Relaxed structures from a DFT study of these cases:
- PH3 adsorbed on amorphous HfO2 with 6.7 OH per nm²
- the reaction PH3 → PH2* + H* (with the H going to the surface's O) on amorphous HfO2 with 6.7 OH per nm²
- the reaction PH3 → PH2* + H* on amorphous HfO2 with 6.7 OH per nm²
- the reaction O-H* + PH3 → O-PH2* + H2 on amorphous HfO2 with 6.7 OH per nm²

They can include metastable forms and reference structures, such as a clean host or a free molecule. Learned potentials proposed many of the starting structures, and made any amorphous part.

A slab (H17Hf28O63P), relaxed in r2SCAN+rVV10 with the first 49 atoms held:
109
Lattice="11.0452 0 0 -0.3012 10.8186 0 0 0 30" pbc="T T F"
H 3.936 6.808 6
O 4.146 7.474 6.655
H 0.503 1.544 7.021
H 2.618 3.776 7.006
O 1.034 0.885 7.479
O 1.971 3.436 7.627
H 6.892 8.544 7.691
O 1.544 9.102 7.87
O 9.528 8.735 8.066
Hf 3.057 7.979 8.209
H 4.377 10.627 8.22
O 2.018 6.307 8.3
O 4.565 9.685 8.312
O 6.901 8.256 8.61
Hf -0.088 9.996 8.558
O 10.165 4.413 8.75
Hf 2.333 1.742 8.914
O 4.261 1.958 8.916
Hf 1.026 4.792 8.981
H 6.879 6.044 8.958
O 9.872 0.572 9.287
O 6.962 5.309 9.578
O 7.57 2.533 9.751
Hf 8.725 8.243 9.782
O 1.72 0.124 9.932
Hf 5.617 9.168 10.042
O 1.548 3.061 10.13
Hf 8.717 4.309 10.109
O 3.958 7.954 10.117
Hf 5.618 2.347 10.356
O 9.403 6.454 10.39
O 10.53 9.066 10.431
O 5.564 0.263 10.567
Hf 8.797 1.012 10.78
O 7.66 9.826 10.836
O 0.983 5.385 10.872
O 5.046 4.194 10.951
O 6.887 7.56 10.973
O 9.74 2.813 11.216
Hf 6.206 5.764 11.69
O 1.466 8.172 11.661
Hf 0.732 10.249 11.7
Hf -0.152 6.857 11.828
Hf 0.517 3.438 11.92
O 7.726 4.499 11.956
O 4.279 2.08 12.061
O 6.846 1.814 12.203
Hf 3.387 7.977 12.179
O 5.192 9.052 12.168
O 9.969 0.16 12.248
O 0.986 1.481 12.34
O 4.174 6.113 12.329
O 2.794 10.169 12.545
Hf 5.172 0.302 12.639
O 10.296 5.037 12.594
Hf 4.026 4.002 12.768
O 9.402 8.091 12.794
Hf 7.378 8.711 12.758
O 2.086 3.878 13.161
O 6.735 6.889 13.473
O 6.686 10.463 13.526
Hf 7.477 3.123 13.605
O 5.774 4.252 13.606
O 0.449 9.898 13.724
O 0.39 6.867 13.919
Hf 10.786 1.058 13.977
O 8.854 1.715 14.225
O -0.078 3.151 14.23
O 3.015 8.106 14.245
O 4.404 0.165 14.517
Hf 10.224 5.149 14.578
Hf 10.153 8.587 14.749
O 8.285 4.68 14.819
Hf 2.241 10.077 14.75
H 5.806 4.853 14.928
O 7.946 8.762 14.853
O 3.2 5.205 15.015
O 1.562 1.227 15.073
O 6.547 1.877 15.092
Hf 7.932 0.148 15.202
Hf 1.859 3.32 15.155
O 3.9 2.866 15.285
Hf 7.416 6.693 15.379
Hf 1.925 6.801 15.377
O 9.648 10.511 15.378
O 9.455 6.828 15.622
O 0.742 5.042 15.823
O 5.89 5.288 15.853
O 0.988 8.613 15.862
Hf 4.915 1.313 16.073
O 6.149 10.635 16.665
O 3.094 10.671 16.702
Hf 4.182 4.663 16.79
O 6.611 7.641 16.95
H 6.043 9.696 16.91
H 10.072 2.637 17.173
O 2.342 3.581 17.248
O 2.955 6.443 17.174
P 8.823 2 17.363
H 2.481 10.719 17.44
H 8.055 3.179 17.486
H 6.024 7.132 17.529
O 5.033 2.781 17.617
H 1.676 4.177 17.612
H 3.161 6.901 17.992
O 4.9 5.5 18.496
H 5.147 2.751 18.567
H 8.991 1.761 18.749
H 5.666 5.157 18.96

A slab (H17Hf28O63P), relaxed in r2SCAN+rVV10 with the first 49 atoms held:
109
Lattice="11.0452 0 0 -0.3012 10.8186 0 0 0 30" pbc="T T F"
H 3.936 6.808 6
O 4.146 7.474 6.655
H 0.503 1.544 7.021
H 2.618 3.776 7.006
O 1.034 0.885 7.479
O 1.971 3.436 7.627
H 6.892 8.544 7.691
O 1.544 9.102 7.87
O 9.528 8.735 8.066
Hf 3.057 7.979 8.209
H 4.377 10.627 8.22
O 2.018 6.307 8.3
O 4.565 9.685 8.312
O 6.901 8.256 8.61
Hf -0.088 9.996 8.558
O 10.165 4.413 8.75
Hf 2.333 1.742 8.914
O 4.261 1.958 8.916
Hf 1.026 4.792 8.981
H 6.879 6.044 8.958
O 9.872 0.572 9.287
O 6.962 5.309 9.578
O 7.57 2.533 9.751
Hf 8.725 8.243 9.782
O 1.72 0.124 9.932
Hf 5.617 9.168 10.042
O 1.548 3.061 10.13
Hf 8.717 4.309 10.109
O 3.958 7.954 10.117
Hf 5.618 2.347 10.356
O 9.403 6.454 10.39
O 10.53 9.066 10.431
O 5.564 0.263 10.567
Hf 8.797 1.012 10.78
O 7.66 9.826 10.836
O 0.983 5.385 10.872
O 5.046 4.194 10.951
O 6.887 7.56 10.973
O 9.74 2.813 11.216
Hf 6.206 5.764 11.69
O 1.466 8.172 11.661
Hf 0.732 10.249 11.7
Hf -0.152 6.857 11.828
Hf 0.517 3.438 11.92
O 7.726 4.499 11.956
O 4.279 2.08 12.061
O 6.846 1.814 12.203
Hf 3.387 7.977 12.179
O 5.192 9.052 12.168
O 9.97 0.16 12.247
O 0.987 1.481 12.34
O 4.174 6.113 12.33
O 2.794 10.169 12.546
Hf 5.173 0.301 12.639
O 10.296 5.037 12.594
Hf 4.027 4.001 12.77
O 9.403 8.091 12.794
Hf 7.378 8.711 12.759
O 2.086 3.881 13.161
O 6.736 6.89 13.474
O 6.687 10.463 13.526
Hf 7.478 3.124 13.604
O 5.777 4.254 13.605
O 0.449 9.898 13.724
O 0.39 6.867 13.919
Hf 10.786 1.058 13.977
O 8.855 1.715 14.225
O -0.078 3.151 14.228
O 3.015 8.107 14.245
O 4.405 0.162 14.517
Hf 10.224 5.15 14.578
Hf 10.153 8.587 14.749
Hf 2.241 10.076 14.75
O 8.287 4.68 14.819
H 5.808 4.853 14.928
O 7.946 8.762 14.854
O 3.202 5.208 15.015
O 1.561 1.227 15.072
O 6.547 1.878 15.091
Hf 7.932 0.15 15.202
Hf 1.859 3.32 15.153
O 3.901 2.868 15.274
Hf 7.417 6.694 15.379
Hf 1.925 6.801 15.377
O 9.647 10.512 15.378
O 9.456 6.829 15.622
O 0.742 5.04 15.823
O 5.892 5.287 15.853
O 0.988 8.614 15.862
Hf 4.914 1.315 16.07
O 6.147 10.639 16.664
O 3.092 10.674 16.701
Hf 4.182 4.666 16.788
O 6.61 7.641 16.949
H 6.04 9.7 16.91
H 10.07 2.652 17.166
O 2.345 3.578 17.245
O 2.954 6.444 17.175
P 8.823 2.012 17.364
H 2.477 10.726 17.437
H 8.051 3.19 17.482
H 6.026 7.131 17.531
O 5.032 2.784 17.613
H 1.678 4.171 17.611
H 3.158 6.901 17.994
O 4.899 5.5 18.496
H 5.125 2.75 18.566
H 8.998 1.782 18.751
H 5.666 5.155 18.957

A slab (H17Hf28O63P), relaxed in r2SCAN+rVV10 with the first 49 atoms held:
109
Lattice="11.0452 0 0 -0.3012 10.8186 0 0 0 30" pbc="T T F"
H 3.936 6.808 6
O 4.146 7.474 6.655
H 0.503 1.544 7.021
H 2.618 3.776 7.006
O 1.034 0.885 7.479
O 1.971 3.436 7.627
H 6.892 8.544 7.691
O 1.544 9.102 7.87
O 9.528 8.735 8.066
Hf 3.057 7.979 8.209
H 4.377 10.627 8.22
O 2.018 6.307 8.3
O 4.565 9.685 8.312
O 6.901 8.256 8.61
Hf -0.088 9.996 8.558
O 10.165 4.413 8.75
Hf 2.333 1.742 8.914
O 4.261 1.958 8.916
Hf 1.026 4.792 8.981
H 6.879 6.044 8.958
O 9.872 0.572 9.287
O 6.962 5.309 9.578
O 7.57 2.533 9.751
Hf 8.725 8.243 9.782
O 1.72 0.124 9.932
Hf 5.617 9.168 10.042
O 1.548 3.061 10.13
Hf 8.717 4.309 10.109
O 3.958 7.954 10.117
Hf 5.618 2.347 10.356
O 9.403 6.454 10.39
O 10.53 9.066 10.431
O 5.564 0.263 10.567
Hf 8.797 1.012 10.78
O 7.66 9.826 10.836
O 0.983 5.385 10.872
O 5.046 4.194 10.951
O 6.887 7.56 10.973
O 9.74 2.813 11.216
Hf 6.206 5.764 11.69
O 1.466 8.172 11.661
Hf 0.732 10.249 11.7
Hf -0.152 6.857 11.828
Hf 0.517 3.438 11.92
O 7.726 4.499 11.956
O 4.279 2.08 12.061
O 6.846 1.814 12.203
Hf 3.387 7.977 12.179
O 5.192 9.052 12.168
O 9.97 0.16 12.247
O 0.987 1.481 12.341
O 4.173 6.113 12.329
O 2.794 10.169 12.545
Hf 5.171 0.301 12.639
O 10.295 5.037 12.593
Hf 4.027 4.001 12.77
O 9.402 8.09 12.795
Hf 7.377 8.71 12.759
O 2.085 3.88 13.162
O 6.735 6.89 13.474
O 6.687 10.463 13.527
Hf 7.478 3.124 13.603
O 5.776 4.255 13.605
O 0.449 9.898 13.724
O 0.39 6.867 13.919
Hf 10.785 1.058 13.977
O 8.854 1.716 14.225
O -0.078 3.151 14.229
O 3.015 8.107 14.245
O 4.405 0.16 14.518
Hf 10.225 5.149 14.578
Hf 10.153 8.587 14.749
O 8.287 4.68 14.817
Hf 2.24 10.075 14.751
H 5.81 4.851 14.929
O 7.946 8.762 14.854
O 3.203 5.209 15.015
O 1.56 1.227 15.074
O 6.545 1.878 15.088
Hf 7.931 0.15 15.202
Hf 1.859 3.318 15.154
O 3.9 2.867 15.275
Hf 7.418 6.693 15.379
Hf 1.925 6.8 15.377
O 9.647 10.512 15.378
O 9.457 6.829 15.622
O 0.743 5.04 15.822
O 5.894 5.284 15.855
O 0.989 8.613 15.862
Hf 4.914 1.314 16.069
O 6.147 10.638 16.664
O 3.092 10.673 16.701
Hf 4.182 4.665 16.788
O 6.611 7.639 16.95
H 6.038 9.699 16.909
H 10.045 2.688 17.168
O 2.345 3.578 17.245
O 2.954 6.442 17.175
P 8.803 2.034 17.357
H 8.016 3.204 17.444
H 2.476 10.729 17.437
H 6.025 7.13 17.529
O 5.033 2.782 17.613
H 1.678 4.172 17.61
H 3.158 6.9 17.994
O 4.902 5.499 18.495
H 5.133 2.748 18.565
H 8.959 1.827 18.749
H 5.673 5.155 18.95

A slab (H17Hf28O63P), relaxed in r2SCAN+rVV10 with the first 49 atoms held:
109
Lattice="11.0452 0 0 -0.3012 10.8186 0 0 0 30" pbc="T T F"
H 3.936 6.808 6
O 4.146 7.474 6.655
H 0.503 1.544 7.021
H 2.618 3.776 7.006
O 1.034 0.885 7.479
O 1.971 3.436 7.627
H 6.892 8.544 7.691
O 1.544 9.102 7.87
O 9.528 8.735 8.066
Hf 3.057 7.979 8.209
H 4.377 10.627 8.22
O 2.018 6.307 8.3
O 4.565 9.685 8.312
O 6.901 8.256 8.61
Hf -0.088 9.996 8.558
O 10.165 4.413 8.75
Hf 2.333 1.742 8.914
O 4.261 1.958 8.916
Hf 1.026 4.792 8.981
H 6.879 6.044 8.958
O 9.872 0.572 9.287
O 6.962 5.309 9.578
O 7.57 2.533 9.751
Hf 8.725 8.243 9.782
O 1.72 0.124 9.932
Hf 5.617 9.168 10.042
O 1.548 3.061 10.13
Hf 8.717 4.309 10.109
O 3.958 7.954 10.117
Hf 5.618 2.347 10.356
O 9.403 6.454 10.39
O 10.53 9.066 10.431
O 5.564 0.263 10.567
Hf 8.797 1.012 10.78
O 7.66 9.826 10.836
O 0.983 5.385 10.872
O 5.046 4.194 10.951
O 6.887 7.56 10.973
O 9.74 2.813 11.216
Hf 6.206 5.764 11.69
O 1.466 8.172 11.661
Hf 0.732 10.249 11.7
Hf -0.152 6.857 11.828
Hf 0.517 3.438 11.92
O 7.726 4.499 11.956
O 4.279 2.08 12.061
O 6.846 1.814 12.203
Hf 3.387 7.977 12.179
O 5.192 9.052 12.168
O 9.959 0.167 12.261
O 0.984 1.481 12.341
O 4.175 6.114 12.332
O 2.794 10.182 12.549
Hf 5.153 0.299 12.634
O 10.296 5.039 12.597
Hf 7.385 8.695 12.745
Hf 4.032 3.993 12.785
O 9.409 8.094 12.795
O 2.084 3.901 13.156
O 6.739 6.888 13.467
O 6.693 10.46 13.485
Hf 7.49 3.132 13.597
O 5.791 4.26 13.599
O 0.45 9.908 13.729
O 0.393 6.872 13.92
Hf 10.789 1.063 13.989
O -0.071 3.155 14.225
O 3.016 8.117 14.242
O 8.862 1.728 14.266
O 4.443 0.136 14.53
Hf 10.236 5.155 14.583
O 8.293 4.695 14.812
Hf 10.16 8.601 14.756
O 7.942 8.766 14.84
Hf 2.252 10.092 14.761
H 5.813 4.875 14.902
O 3.212 5.225 15.019
Hf 7.907 0.132 15.14
O 1.565 1.229 15.073
O 6.564 1.877 15.079
Hf 1.865 3.329 15.146
O 3.895 2.856 15.179
Hf 7.433 6.703 15.381
Hf 1.93 6.811 15.375
O 9.626 10.524 15.396
O 9.473 6.84 15.625
O 0.758 5.04 15.826
O 5.896 5.318 15.825
O 0.994 8.631 15.86
Hf 4.915 1.369 16.059
O 3.112 10.725 16.706
O 6.242 10.746 16.713
H 9.194 2.771 16.819
Hf 4.207 4.722 16.794
O 6.686 7.615 16.988
H 6.133 9.834 17.037
O 2.428 3.544 17.22
O 2.952 6.484 17.171
O 5.139 2.884 17.542
H 2.508 10.796 17.45
H 6.11 7.107 17.582
H 1.756 4.062 17.677
H 9.155 4.677 17.666
H 6.027 3.011 17.911
P 8.541 3.42 17.898
H 3.155 6.946 17.988
O 4.93 5.608 18.464
H 9.491 3.015 18.871
H 5.551 5.157 19.039

A slab (H17Hf28O63P), relaxed in r2SCAN+rVV10 with the first 49 atoms held:
109
Lattice="11.0452 0 0 -0.3012 10.8186 0 0 0 30" pbc="T T F"
H 3.936 6.808 6
O 4.146 7.474 6.655
H 0.503 1.544 7.021
H 2.618 3.776 7.006
O 1.034 0.885 7.479
O 1.971 3.436 7.627
H 6.892 8.544 7.691
O 1.544 9.102 7.87
O 9.528 8.735 8.066
Hf 3.057 7.979 8.209
H 4.377 10.627 8.22
O 2.018 6.307 8.3
O 4.565 9.685 8.312
O 6.901 8.256 8.61
Hf -0.088 9.996 8.558
O 10.165 4.413 8.75
Hf 2.333 1.742 8.914
O 4.261 1.958 8.916
Hf 1.026 4.792 8.981
H 6.879 6.044 8.958
O 9.872 0.572 9.287
O 6.962 5.309 9.578
O 7.57 2.533 9.751
Hf 8.725 8.243 9.782
O 1.72 0.124 9.932
Hf 5.617 9.168 10.042
O 1.548 3.061 10.13
Hf 8.717 4.309 10.109
O 3.958 7.954 10.117
Hf 5.618 2.347 10.356
O 9.403 6.454 10.39
O 10.53 9.066 10.431
O 5.564 0.263 10.567
Hf 8.797 1.012 10.78
O 7.66 9.826 10.836
O 0.983 5.385 10.872
O 5.046 4.194 10.951
O 6.887 7.56 10.973
O 9.74 2.813 11.216
Hf 6.206 5.764 11.69
O 1.466 8.172 11.661
Hf 0.732 10.249 11.7
Hf -0.152 6.857 11.828
Hf 0.517 3.438 11.92
O 7.726 4.499 11.956
O 4.279 2.08 12.061
O 6.846 1.814 12.203
Hf 3.387 7.977 12.179
O 5.192 9.052 12.168
O 9.972 0.159 12.245
O 0.988 1.481 12.34
O 4.174 6.113 12.33
O 2.794 10.169 12.547
Hf 5.173 0.301 12.639
O 10.295 5.037 12.594
Hf 4.027 4 12.769
O 9.402 8.091 12.794
Hf 7.378 8.71 12.759
O 2.086 3.88 13.161
O 6.736 6.89 13.474
O 6.686 10.463 13.527
Hf 7.478 3.124 13.605
O 5.776 4.254 13.605
O 0.449 9.898 13.724
O 0.39 6.867 13.919
Hf 10.786 1.058 13.976
O 8.854 1.713 14.218
O -0.078 3.151 14.23
O 3.015 8.107 14.245
O 4.406 0.165 14.518
Hf 10.224 5.149 14.578
Hf 10.153 8.587 14.749
O 8.286 4.679 14.82
Hf 2.241 10.079 14.75
H 5.806 4.853 14.927
O 7.947 8.763 14.854
O 3.2 5.208 15.016
O 1.562 1.227 15.072
O 6.55 1.88 15.096
Hf 7.933 0.15 15.202
Hf 1.859 3.32 15.154
O 3.901 2.868 15.277
Hf 7.417 6.692 15.379
Hf 1.924 6.802 15.377
O 9.648 10.513 15.378
O 9.456 6.829 15.622
O 0.742 5.041 15.823
O 5.89 5.288 15.853
O 0.988 8.614 15.863
Hf 4.915 1.316 16.072
O 6.149 10.638 16.665
O 3.092 10.676 16.702
Hf 4.181 4.666 16.789
H 6.041 9.699 16.909
O 6.612 7.64 16.95
H 10.009 2.723 17.117
O 2.343 3.58 17.246
O 2.954 6.444 17.175
P 8.835 1.975 17.375
H 2.476 10.728 17.438
H 6.025 7.13 17.529
O 5.027 2.783 17.617
H 7.997 3.08 17.646
H 1.676 4.175 17.608
H 3.159 6.901 17.994
O 4.9 5.502 18.495
H 5.117 2.747 18.57
H 9.15 1.668 18.721
H 5.668 5.157 18.954

A slab (H17Hf28O63P), relaxed in r2SCAN+rVV10 with the first 49 atoms held:
109
Lattice="11.0452 0 0 -0.3012 10.8186 0 0 0 30" pbc="T T F"
H 3.936 6.808 6
O 4.146 7.474 6.655
H 0.503 1.544 7.021
H 2.618 3.776 7.006
O 1.034 0.885 7.479
O 1.971 3.436 7.627
H 6.892 8.544 7.691
O 1.544 9.102 7.87
O 9.528 8.735 8.066
Hf 3.057 7.979 8.209
H 4.377 10.627 8.22
O 2.018 6.307 8.3
O 4.565 9.685 8.312
O 6.901 8.256 8.61
Hf -0.088 9.996 8.558
O 10.165 4.413 8.75
Hf 2.333 1.742 8.914
O 4.261 1.958 8.916
Hf 1.026 4.792 8.981
H 6.879 6.044 8.958
O 9.872 0.572 9.287
O 6.962 5.309 9.578
O 7.57 2.533 9.751
Hf 8.725 8.243 9.782
O 1.72 0.124 9.932
Hf 5.617 9.168 10.042
O 1.548 3.061 10.13
Hf 8.717 4.309 10.109
O 3.958 7.954 10.117
Hf 5.618 2.347 10.356
O 9.403 6.454 10.39
O 10.53 9.066 10.431
O 5.564 0.263 10.567
Hf 8.797 1.012 10.78
O 7.66 9.826 10.836
O 0.983 5.385 10.872
O 5.046 4.194 10.951
O 6.887 7.56 10.973
O 9.74 2.813 11.216
Hf 6.206 5.764 11.69
O 1.466 8.172 11.661
Hf 0.732 10.249 11.7
Hf -0.152 6.857 11.828
Hf 0.517 3.438 11.92
O 7.726 4.499 11.956
O 4.279 2.08 12.061
O 6.846 1.814 12.203
Hf 3.387 7.977 12.179
O 5.192 9.052 12.168
O 9.951 0.166 12.267
O 0.979 1.474 12.337
O 4.173 6.112 12.326
O 2.796 10.178 12.547
Hf 5.151 0.3 12.634
O 10.3 5.039 12.6
Hf 7.382 8.697 12.745
Hf 4.026 4.008 12.767
O 9.404 8.091 12.79
O 2.092 3.865 13.161
O 6.728 6.885 13.466
O 6.689 10.46 13.49
Hf 7.48 3.125 13.605
O 5.772 4.236 13.613
O 0.449 9.902 13.727
O 0.388 6.874 13.918
Hf 10.789 1.062 13.99
O -0.067 3.153 14.216
O 3.024 8.111 14.237
O 8.861 1.73 14.278
O 4.429 0.15 14.532
Hf 10.228 5.144 14.588
Hf 10.159 8.586 14.75
O 8.275 4.704 14.785
O 7.94 8.759 14.835
Hf 2.246 10.081 14.759
H 5.807 4.851 14.936
O 3.22 5.196 15.009
Hf 7.912 0.125 15.145
O 1.569 1.222 15.072
O 6.561 1.862 15.096
Hf 1.862 3.324 15.164
O 3.9 2.852 15.317
Hf 7.419 6.69 15.373
Hf 1.939 6.798 15.369
O 9.63 10.512 15.39
O 9.458 6.832 15.623
O 0.771 5.059 15.801
O 5.894 5.29 15.855
O 0.999 8.616 15.857
Hf 4.929 1.316 16.09
O 3.114 10.67 16.71
O 6.241 10.686 16.709
Hf 4.189 4.665 16.803
O 6.635 7.637 16.954
H 6.145 9.756 16.991
H 7.952 3.041 17.181
O 2.347 3.591 17.25
O 2.971 6.457 17.161
H 9.304 1.461 17.352
P 9.331 2.879 17.469
H 6.048 7.133 17.537
H 2.511 10.72 17.457
O 5.054 2.795 17.617
H 1.666 4.158 17.63
H 3.174 6.918 17.978
H 5.453 2.795 18.488
O 4.909 5.524 18.494
H 9.146 2.837 18.878
H 5.64 5.186 19.013

A slab (H17Hf28O63P), relaxed in r2SCAN+rVV10 with the first 49 atoms held:
109
Lattice="11.0452 0 0 -0.3012 10.8186 0 0 0 30" pbc="T T F"
H 3.936 6.808 6
O 4.146 7.474 6.655
H 0.503 1.544 7.021
H 2.618 3.776 7.005
O 1.034 0.885 7.479
O 1.971 3.436 7.627
H 6.892 8.544 7.691
O 1.544 9.102 7.87
O 9.528 8.735 8.066
Hf 3.057 7.979 8.209
H 4.377 10.627 8.22
O 2.018 6.307 8.3
O 4.565 9.685 8.312
O 6.901 8.256 8.61
Hf -0.088 9.996 8.558
O 10.165 4.413 8.75
Hf 2.333 1.742 8.914
O 4.261 1.958 8.916
Hf 1.026 4.792 8.981
H 6.879 6.044 8.958
O 9.872 0.572 9.287
O 6.962 5.309 9.578
O 7.57 2.533 9.751
Hf 8.725 8.243 9.782
O 1.72 0.124 9.932
Hf 5.617 9.168 10.042
O 1.548 3.061 10.13
Hf 8.717 4.309 10.109
O 3.958 7.954 10.117
Hf 5.618 2.347 10.356
O 9.403 6.454 10.39
O 10.53 9.066 10.431
O 5.564 0.263 10.567
Hf 8.797 1.012 10.78
O 7.66 9.826 10.836
O 0.983 5.385 10.872
O 5.046 4.194 10.951
O 6.887 7.56 10.973
O 9.74 2.813 11.216
Hf 6.206 5.764 11.69
O 1.466 8.172 11.661
Hf 0.732 10.249 11.7
Hf -0.152 6.857 11.828
Hf 0.517 3.438 11.92
O 7.726 4.499 11.956
O 4.279 2.08 12.061
O 6.846 1.814 12.203
Hf 3.387 7.977 12.179
O 5.192 9.052 12.168
O 9.97 0.16 12.242
O 0.984 1.481 12.345
O 4.169 6.115 12.326
O 2.782 10.157 12.547
O 10.297 5.04 12.595
Hf 5.215 0.31 12.655
Hf 4.019 3.992 12.763
O 9.402 8.093 12.825
Hf 7.372 8.719 12.782
O 2.077 3.881 13.165
O 6.755 6.885 13.467
Hf 7.476 3.117 13.6
O 5.778 4.286 13.581
O 6.688 10.449 13.578
O 0.443 9.891 13.726
O 0.418 6.85 13.915
Hf 10.766 1.051 13.975
O 8.843 1.715 14.222
O -0.088 3.147 14.216
O 3.028 8.112 14.26
O 4.362 0.211 14.491
Hf 10.253 5.133 14.58
Hf 2.241 10.089 14.73
O 8.291 4.711 14.79
H 5.778 4.953 14.792
Hf 10.158 8.586 14.76
O 7.925 8.708 14.935
O 6.482 1.886 14.999
O 3.215 5.227 14.976
O 1.544 1.226 15.072
Hf 1.835 3.295 15.144
O 3.883 2.903 15.218
Hf 7.954 0.204 15.299
Hf 7.492 6.644 15.353
Hf 1.924 6.812 15.373
O 9.64 10.495 15.359
O 9.514 6.808 15.635
O 5.857 5.387 15.745
O 0.774 5.027 15.825
O 0.99 8.598 15.871
Hf 4.907 1.347 16.058
H 5.632 9.672 16.621
O 5.997 10.563 16.584
Hf 4.207 4.648 16.651
O 3.082 10.692 16.684
H 9.449 2.64 17.222
O 2.427 3.551 17.221
O 3.049 6.415 17.169
O 6.843 7.23 17.235
H 2.46 10.757 17.415
P 8.286 1.877 17.519
O 5.178 2.904 17.507
H 6.14 2.867 17.748
H 1.748 4.071 17.667
H 7.307 7.913 17.725
H 5.943 6.31 17.996
H 3.165 6.901 17.988
O 5.292 5.594 18.382
H 8.895 1.119 18.554
H 5.842 4.96 18.856

A slab (H15Hf28O63P), relaxed in r2SCAN+rVV10 with the first 49 atoms held:
107
Lattice="11.0452 0 0 -0.3012 10.8186 0 0 0 30" pbc="T T F"
H 3.936 6.808 6
O 4.146 7.474 6.655
H 0.503 1.544 7.021
H 2.618 3.776 7.006
O 1.034 0.885 7.479
O 1.971 3.436 7.627
H 6.892 8.544 7.691
O 1.544 9.102 7.87
O 9.528 8.735 8.066
Hf 3.057 7.979 8.209
H 4.377 10.627 8.22
O 2.018 6.307 8.3
O 4.565 9.685 8.312
O 6.901 8.256 8.61
Hf -0.088 9.996 8.558
O 10.165 4.413 8.75
Hf 2.333 1.742 8.914
O 4.261 1.958 8.916
Hf 1.026 4.792 8.981
H 6.879 6.044 8.958
O 9.872 0.572 9.287
O 6.962 5.309 9.578
O 7.57 2.533 9.751
Hf 8.725 8.243 9.782
O 1.72 0.124 9.932
Hf 5.617 9.168 10.042
O 1.548 3.061 10.13
Hf 8.717 4.309 10.109
O 3.958 7.954 10.117
Hf 5.618 2.347 10.356
O 9.403 6.454 10.39
O 10.53 9.066 10.431
O 5.564 0.263 10.567
Hf 8.797 1.012 10.78
O 7.66 9.826 10.836
O 0.983 5.385 10.872
O 5.046 4.194 10.951
O 6.887 7.56 10.973
O 9.74 2.813 11.216
Hf 6.206 5.764 11.69
O 1.466 8.172 11.661
Hf 0.732 10.249 11.7
Hf -0.152 6.857 11.828
Hf 0.517 3.438 11.92
O 7.726 4.499 11.956
O 4.279 2.08 12.061
O 6.846 1.814 12.203
Hf 3.387 7.977 12.179
O 5.192 9.052 12.168
O 9.955 0.175 12.264
O 0.986 1.482 12.342
O 4.175 6.12 12.335
Hf 5.164 0.303 12.644
O 10.285 5.041 12.584
O 2.79 10.189 12.555
Hf 4.033 3.985 12.794
O 9.403 8.105 12.818
Hf 7.382 8.684 12.756
O 2.079 3.936 13.149
O 6.767 6.87 13.461
O 6.711 10.453 13.489
Hf 7.473 3.136 13.588
O 5.795 4.3 13.593
O 0.443 9.908 13.728
O 0.405 6.861 13.907
Hf 10.781 1.066 13.987
O -0.069 3.155 14.198
O 3.008 8.117 14.246
O 8.855 1.747 14.297
O 4.467 0.066 14.545
Hf 10.25 5.146 14.568
O 8.292 4.712 14.815
Hf 10.16 8.607 14.765
Hf 2.248 10.083 14.76
H 5.716 4.993 14.874
O 7.89 8.729 14.914
O 6.499 1.873 14.965
O 3.21 5.244 15.038
O 1.551 1.23 15.072
O 3.882 2.847 15.076
Hf 1.869 3.326 15.13
Hf 7.893 0.161 15.15
Hf 7.484 6.624 15.367
Hf 1.92 6.802 15.371
O 9.601 10.518 15.382
O 9.511 6.829 15.604
O 0.755 5.028 15.815
O 5.821 5.429 15.796
O 0.981 8.634 15.857
Hf 4.887 1.391 16.018
O 3.085 10.764 16.7
O 6.587 0.168 16.782
Hf 4.186 4.768 16.843
O 2.408 3.562 17.205
O 2.88 6.484 17.215
O 7.134 7.205 17.294
H 2.756 0.087 17.413
H 6.395 10.27 17.441
O 5.037 2.878 17.501
H 1.705 4.092 17.602
H 3.04 6.987 18.015
H 9.048 8.415 18.053
P 7.623 8.427 18.203
H 5.599 3.006 18.269
H 5.767 6.118 18.369
O 5.048 5.48 18.468
H 7.687 7.828 19.496
